Relaxed surfaces of Sc3Zn3N (Fd-3m)

Miller indices refer to the conventional cell with roughly a = 12.1 Å. A slab's termination, or an adsorbate's site, needn't be the most stable one. Unless it was free, the lattice is the bulk crystal's, which may come from another functional.

A (111) slab (8 N, 24 Sc and 24 Zn atoms), relaxed in r2SCAN with the first 21 atoms held:
56
Lattice="8.4821 0 0 -4.241 7.3457 0 0 0 27.1317" pbc="T T F"
Zn 0 0 11.339
Zn 4.241 0 11.339
Zn -2.121 3.673 11.339
N 2.121 3.673 11.339
Zn 6.362 1.224 12.128
Sc 0.539 2.76 12.644
Sc 3.702 2.76 12.644
Sc 2.121 5.499 12.644
Zn 2.121 0.337 12.756
Zn -0.769 5.341 12.756
Zn 5.01 5.341 12.756
Sc 4.78 0.311 14.376
Sc 7.943 0.311 14.376
Sc 6.362 3.051 14.376
N 0 2.449 14.801
N 4.241 2.449 14.801
Zn -2.121 6.121 14.801
N 2.121 6.121 14.801
Sc 2.121 1.846 15.227
Sc 0.539 4.586 15.227
Sc 3.702 4.586 15.227
Sc 0.607 2.799 7.498
Sc 3.634 2.799 7.498
Sc 2.121 5.42 7.498
Zn 6.362 1.224 7.741
N 2.121 1.181 7.92
N -0.037 4.919 7.92
N 4.278 4.919 7.92
Sc -2.121 4.257 8.318
Sc -3.735 7.053 8.318
Sc -0.506 7.053 8.318
Zn -0.78 1.998 9.88
Zn 5.021 1.998 9.88
Zn 2.121 7.022 9.88
Sc 2.121 1.838 10.073
Sc 0.531 4.59 10.073
Sc 3.71 4.59 10.073
Zn -2.121 6.121 10.523
Zn -2.121 4.537 16.831
Zn -3.493 6.914 16.831
Zn -0.748 6.914 16.831
Sc -0.53 2.142 16.952
Sc 4.771 2.142 16.952
Sc 2.121 6.734 16.952
Zn 2.121 3.673 17.405
Zn 2.121 1.197 18.273
Zn -0.023 4.911 18.273
Zn 4.264 4.911 18.273
N 6.362 1.224 18.385
Zn -2.121 6.121 19.045
Sc 4.705 0.268 19.434
Sc 8.018 0.268 19.434
Sc 6.362 3.137 19.434
Zn 0.78 2.899 19.595
Zn 3.461 2.899 19.595
Zn 2.121 5.22 19.595

A (110) slab (12 N, 36 Sc and 36 Zn atoms), relaxed in r2SCAN with the first 28 atoms held:
84
Lattice="8.4821 0 0 0 11.9954 0 0 0 26.2713" pbc="T T F"
Zn 2.121 5.454 11.691
Zn 6.362 6.541 11.691
Sc 4.78 1.499 11.921
Sc 7.943 1.499 11.921
Sc 0.539 10.496 11.921
Sc 3.702 10.496 11.921
Zn 2.121 2.999 12.46
N 6.362 2.999 12.46
N 2.121 8.997 12.46
Zn 6.362 8.997 12.46
Sc 4.78 4.498 12.999
Sc 7.943 4.498 12.999
Sc 0.539 7.497 12.999
Sc 3.702 7.497 12.999
Zn 2.121 0.544 13.228
Zn 6.362 11.452 13.228
Zn 0 0 14.58
Zn 4.241 0 14.58
Sc 6.362 2.261 14.58
Zn 0.769 2.455 14.58
Zn 3.472 2.455 14.58
Sc 2.121 5.26 14.58
N 0 5.998 14.58
N 4.241 5.998 14.58
Sc 6.362 6.735 14.58
Zn 5.01 9.54 14.58
Zn 7.713 9.54 14.58
Sc 2.121 9.734 14.58
Zn 2.121 0.714 7.565
Zn 6.362 11.281 7.565
Sc 4.727 4.347 7.874
Sc 7.996 4.347 7.874
Sc 0.486 7.649 7.874
Sc 3.755 7.649 7.874
Zn 2.121 3.027 8.154
N 6.362 3.084 8.216
N 2.121 8.912 8.216
Zn 6.362 8.968 8.154
Sc 4.83 1.46 8.768
Sc 7.893 1.46 8.768
Zn 2.121 5.496 8.831
Zn 6.362 6.5 8.831
Sc 0.589 10.536 8.768
Sc 3.652 10.536 8.768
N 0 0 10.335
N 4.241 0 10.335
Sc 2.121 0.745 10.349
Zn 0.769 3.535 10.322
Zn 3.472 3.535 10.322
Zn 0 5.998 10.286
Zn 4.241 5.998 10.286
Zn 5.01 8.461 10.322
Zn 7.713 8.461 10.322
Sc 6.362 11.25 10.349
Sc 6.362 3.753 10.4
Sc 2.121 8.243 10.4
Zn 2.121 0.515 15.924
Zn 6.362 11.481 15.924
Sc 4.763 4.495 16.149
Sc 7.96 4.495 16.149
Sc 0.522 7.5 16.149
Sc 3.719 7.5 16.149
Zn 2.121 2.975 16.696
Zn 6.362 9.021 16.696
N 6.362 2.973 16.82
N 2.121 9.022 16.82
Sc 4.702 1.504 17.211
Sc 8.021 1.504 17.211
Sc 0.461 10.491 17.211
Sc 3.78 10.491 17.211
Zn 2.121 5.467 17.445
Zn 6.362 6.529 17.445
N 0 0 18.584
N 4.241 0 18.584
Sc 6.362 3.898 18.698
Zn 0 5.998 18.654
Zn 4.241 5.998 18.654
Sc 2.121 8.097 18.698
Zn 0.83 3.6 18.818
Zn 3.411 3.6 18.818
Zn 5.071 8.395 18.818
Zn 7.652 8.395 18.818
Sc 2.121 0.725 18.852
Sc 6.362 11.27 18.852

A (211) slab (20 N, 60 Sc and 60 Zn atoms), relaxed in r2SCAN with the first 52 atoms held:
140
Lattice="8.4821 0 0 0 20.7767 0 0 0 27.1428" pbc="T T F"
Sc 0.539 3.037 11.434
Sc 3.702 3.037 11.434
Sc 0.539 8.231 11.434
Sc 3.702 8.231 11.434
Zn 6.362 1.418 11.46
Zn 0.769 15.269 11.567
Zn 3.472 15.269 11.567
Sc 6.362 9.963 11.725
Sc 6.362 15.157 11.725
Zn 2.121 0.79 12.347
N 2.121 6.926 12.347
Zn 6.362 6.926 12.347
Zn 2.121 13.061 12.347
Zn 2.121 17.314 12.347
N 6.362 17.314 12.347
Sc 6.362 3.889 12.969
Sc 6.362 19.471 12.969
Zn 0.769 19.359 13.128
Zn 3.472 19.359 13.128
Zn 6.362 12.434 13.235
Sc 0.539 5.62 13.26
Sc 3.702 5.62 13.26
Sc 0.539 10.814 13.26
Sc 3.702 10.814 13.26
N 0 3.463 13.571
N 4.241 3.463 13.571
Zn 0 13.851 13.571
Zn 4.241 13.851 13.571
Sc 4.78 1.306 13.882
Sc 7.943 1.306 13.882
Zn 2.121 15.269 13.908
Sc 4.78 16.888 13.882
Sc 7.943 16.888 13.882
Zn 5.01 8.343 14.015
Zn 7.713 8.343 14.015
Sc 2.121 3.037 14.174
Sc 2.121 8.231 14.174
Zn 2.121 0 14.796
N 6.362 0 14.796
Zn 6.362 6.136 14.796
N 2.121 10.388 14.796
Zn 6.362 10.388 14.796
Zn 6.362 14.641 14.796
Sc 2.121 12.546 15.418
Sc 2.121 17.74 15.418
Zn 5.01 12.434 15.576
Zn 7.713 12.434 15.576
Sc 4.78 3.889 15.709
Sc 7.943 3.889 15.709
Zn 2.121 5.508 15.683
Sc 4.78 19.471 15.709
Sc 7.943 19.471 15.709
Zn 6.362 20.55 7.496
Zn 2.121 6.192 7.696
Sc 6.362 17.591 8.106
Sc 6.362 12.716 8.174
Zn 0.833 12.498 8.339
Zn 3.408 12.498 8.339
Zn 6.362 5.583 8.399
Sc 0.33 19.434 8.401
Sc 3.911 19.434 8.401
Sc 0.437 3.961 8.471
Sc 3.804 3.961 8.471
Zn 0.005 6.988 8.699
Zn 4.236 6.988 8.699
N 0.027 17.37 8.698
N 4.214 17.37 8.698
Zn 4.986 1.385 9.036
Zn 7.737 1.385 9.036
Zn 2.121 8.39 8.978
Sc 4.769 15.224 9.014
Sc 7.954 15.224 9.014
Sc 4.693 9.972 9.103
Sc 8.03 9.972 9.103
Sc 2.121 16.942 9.288
Sc 2.121 1.282 9.425
N 6.362 11.177 9.575
N 2.121 3.426 9.751
Zn 6.362 3.421 9.824
Zn 2.121 13.992 9.834
Zn 6.362 7.749 9.881
N 6.362 13.948 9.895
Zn 6.362 19.97 9.985
Sc 2.121 5.591 10.577
Sc 2.121 10.825 10.571
Zn 5.002 5.473 10.702
Zn 7.722 5.473 10.702
Zn 2.121 19.372 10.722
Sc 4.817 12.513 10.772
Sc 7.906 12.513 10.772
Sc 4.787 17.76 10.866
Sc 7.936 17.76 10.866
Zn 0 20.763 11.123
Zn 4.241 20.763 11.123
N 0.04 10.381 11.156
N 4.201 10.381 11.156
Zn 0.009 6.948 16.015
Zn 4.232 6.948 16.015
N 0.021 17.295 16.051
N 4.22 17.295 16.051
Zn 6.362 8.368 16.316
Sc 0.527 9.938 16.284
Sc 3.714 9.938 16.284
Zn 0.758 1.43 16.433
Zn 3.483 1.43 16.433
Sc 0.508 15.121 16.365
Sc 3.733 15.121 16.365
Sc 6.362 16.89 16.542
Sc 6.362 1.31 16.57
N 2.121 13.832 17.238
Zn 2.121 3.44 17.267
Zn 6.362 13.755 17.32
Zn 2.121 19.923 17.272
N 6.362 3.45 17.403
Zn 2.121 7.678 17.375
Sc 6.362 5.703 17.883
Sc 6.362 10.795 17.857
Zn 0.789 5.469 17.997
Zn 3.452 5.469 17.997
Sc 0.514 12.493 18.137
Sc 3.728 12.493 18.137
Sc 0.412 17.766 18.104
Sc 3.829 17.766 18.104
Zn 6.362 19.292 18.196
Zn 4.247 20.714 18.429
Zn 8.476 20.714 18.429
N 4.275 10.368 18.452
N 8.448 10.368 18.452
Sc 4.677 2.924 18.65
Sc 8.046 2.924 18.65
Sc 4.626 8.195 18.702
Sc 8.097 8.195 18.702
Zn 2.121 1.32 18.762
Sc 2.121 10.176 18.949
Zn 4.985 15.123 18.918
Zn 7.739 15.123 18.918
N 6.362 7.364 19.1
Sc 2.121 14.888 19.056
Zn 6.362 17.098 19.424
Zn 6.362 0.711 19.468

A (100) slab (8 N, 24 Sc and 24 Zn atoms), relaxed in r2SCAN with the first 21 atoms held:
56
Lattice="8.4821 0 0 0 8.4821 0 0 0 26.1334" pbc="T T F"
Sc 6.362 0 11.211
Zn 0.769 0 11.405
Zn 3.472 0 11.405
Zn 2.121 2.121 11.948
N 6.362 2.121 11.948
Zn 2.121 6.362 11.948
N 6.362 6.362 11.948
Zn 0.769 4.241 12.492
Zn 3.472 4.241 12.492
Sc 6.362 4.241 12.686
Sc 4.78 1.582 13.448
Sc 7.943 1.582 13.448
Sc 4.78 6.9 13.448
Sc 7.943 6.9 13.448
Sc 2.121 0 14.21
Zn 2.121 2.889 14.404
Zn 2.121 5.593 14.404
N 0 0 14.947
N 4.241 0 14.947
Zn 0 4.241 14.947
Zn 4.241 4.241 14.947
Sc 0.379 2.626 7.564
Sc 3.862 2.626 7.564
Sc 0.379 5.856 7.564
Sc 3.862 5.856 7.564
Zn 6.362 1.371 8.322
Zn 6.362 7.111 8.322
Sc 6.362 4.241 8.385
N 0.025 4.241 8.877
N 4.216 4.241 8.877
Zn 4.312 0 8.96
Zn 8.411 0 8.96
Zn 2.121 1.346 9.404
Zn 2.121 7.136 9.404
Sc 2.121 4.241 9.651
Sc 4.765 2.625 10.495
Sc 7.958 2.625 10.495
Sc 4.765 5.857 10.495
Sc 7.958 5.857 10.495
Zn 6.362 2.897 15.418
Zn 6.362 5.585 15.418
Sc 6.362 0 15.567
Sc 0.409 1.689 16.483
Sc 3.832 1.689 16.483
Sc 0.409 6.793 16.483
Sc 3.832 6.793 16.483
Sc 2.121 4.241 17.42
Zn 5.037 4.241 17.402
Zn 7.686 4.241 17.402
N 2.121 1.869 17.585
N 2.121 6.613 17.585
Zn 6.362 2.156 17.965
Zn 6.362 6.326 17.965
Zn 5.131 0 18.405
Zn 7.592 0 18.405
Sc 2.121 0 18.531
